Relaxed structures: Pm-3m SrMg(100) on Pm-3m Ti3InN(100)

1 cell of SrMg(100) on 1 of Ti3InN(100), with [001] along [010]; the film is strained by +0.0% and +0.0% in the plane and −0.2% along its normal. The learned potential PET-MAD placed the film on the substrate, for up to three pairs of terminations. DFT then relaxed up to 6 Å on each side of the interface, with the rest of the substrate held and the rest of the film rigid, and the same atoms of each slab alone.

The interface (3 In, 3 Mg, 3 N, 3 Sr and 9 Ti atoms), relaxed in r2SCAN+rVV10:
21
Lattice="4.1785 0 0 0 4.1785 0 0 0 35.84" pbc="T T F"
In 4.177 4.176 6.665
Ti 2.088 2.089 6.853
Ti 2.091 0.002 8.786
Ti 4.174 2.088 8.782
N 2.086 2.091 8.905
In 0.001 0.003 10.932
Ti 2.092 2.092 10.942
Ti 2.093 0.001 13.014
Ti 0.002 2.091 13.014
N 2.091 2.091 13.021
In 0.004 0.001 15.136
Ti 2.094 2.089 15.092
Ti 2.094 0 17.198
Ti 0.004 2.089 17.198
N 2.094 2.089 17.251
Mg 2.095 2.088 19.349
Sr 0.006 4.177 20.992
Mg 2.097 2.087 23.019
Sr 0.008 4.177 25.098
Mg 2.094 2.083 27.168
Sr 0.003 4.175 29.242

The strained slab of Pm-3m SrMg(100) alone (3 Mg and 3 Sr atoms), relaxed in r2SCAN+rVV10:
6
Lattice="4.1785 0 0 0 4.1785 0 0 0 24" pbc="T T F"
Mg 2.095 2.088 6.92
Sr 0.006 4.177 8.938
Mg 2.097 2.087 10.954
Sr 0.01 4.176 13.018
Mg 2.095 2.082 15.087
Sr 0.004 4.174 17.161

The interface (3 In, 3 Mg, 3 N, 3 Sr and 9 Ti atoms), relaxed in r2SCAN+rVV10:
21
Lattice="4.1785 0 0 0 4.1785 0 0 0 35.84" pbc="T T F"
N 2.089 2.086 6.657
Ti 4.175 2.089 6.91
Ti 2.086 4.175 6.911
In 4.176 0.002 8.899
Ti 2.086 2.091 8.886
Ti 2.089 0.003 10.966
N 2.084 2.092 10.991
Ti 4.171 2.086 10.965
In 4.176 0 13.057
Ti 2.086 2.089 13.063
Ti 2.087 0.001 15.118
Ti 4.176 2.09 15.105
N 2.087 2.09 15.158
Ti 2.087 2.091 17.17
In 4.176 0.001 17.294
Mg 2.087 0.003 19.333
Sr 4.176 2.093 20.894
Mg 2.087 0.006 22.879
Sr 4.176 2.097 24.975
Mg 2.083 0.003 27.044
Sr 4.171 2.095 29.119

The interface (3 In, 3 Mg, 3 N, 3 Sr and 9 Ti atoms), relaxed in r2SCAN+rVV10:
21
Lattice="4.1785 0 0 0 4.1785 0 0 0 38.4" pbc="T T F"
In 4.177 4.176 7.344
Ti 2.088 2.089 7.533
Ti 2.091 0.002 9.466
Ti 4.174 2.088 9.462
N 2.086 2.091 9.585
In 0.001 0.003 11.611
Ti 2.092 2.092 11.622
Ti 2.091 0.002 13.675
Ti 0.001 2.091 13.675
N 2.09 2.091 13.711
In 0 0 15.763
Ti 2.089 2.09 15.777
Ti 4.177 2.089 17.736
Ti 2.088 4.177 17.735
N 2.088 2.088 17.994
Sr 2.085 2.085 20.6
Mg 4.173 4.174 22.8
Sr 2.083 2.084 24.797
Mg 4.171 4.172 26.818
Sr 2.078 2.08 28.906
Mg 4.167 4.169 30.948

The strained slab of Pm-3m SrMg(100) alone (3 Mg and 3 Sr atoms), relaxed in r2SCAN+rVV10:
6
Lattice="4.1785 0 0 0 4.1785 0 0 0 24" pbc="T T F"
Sr 2.076 2.087 6.835
Mg 4.17 4.174 8.906
Sr 2.079 2.084 10.968
Mg 4.169 4.17 13.035
Sr 2.076 2.078 15.123
Mg 4.165 4.167 17.165
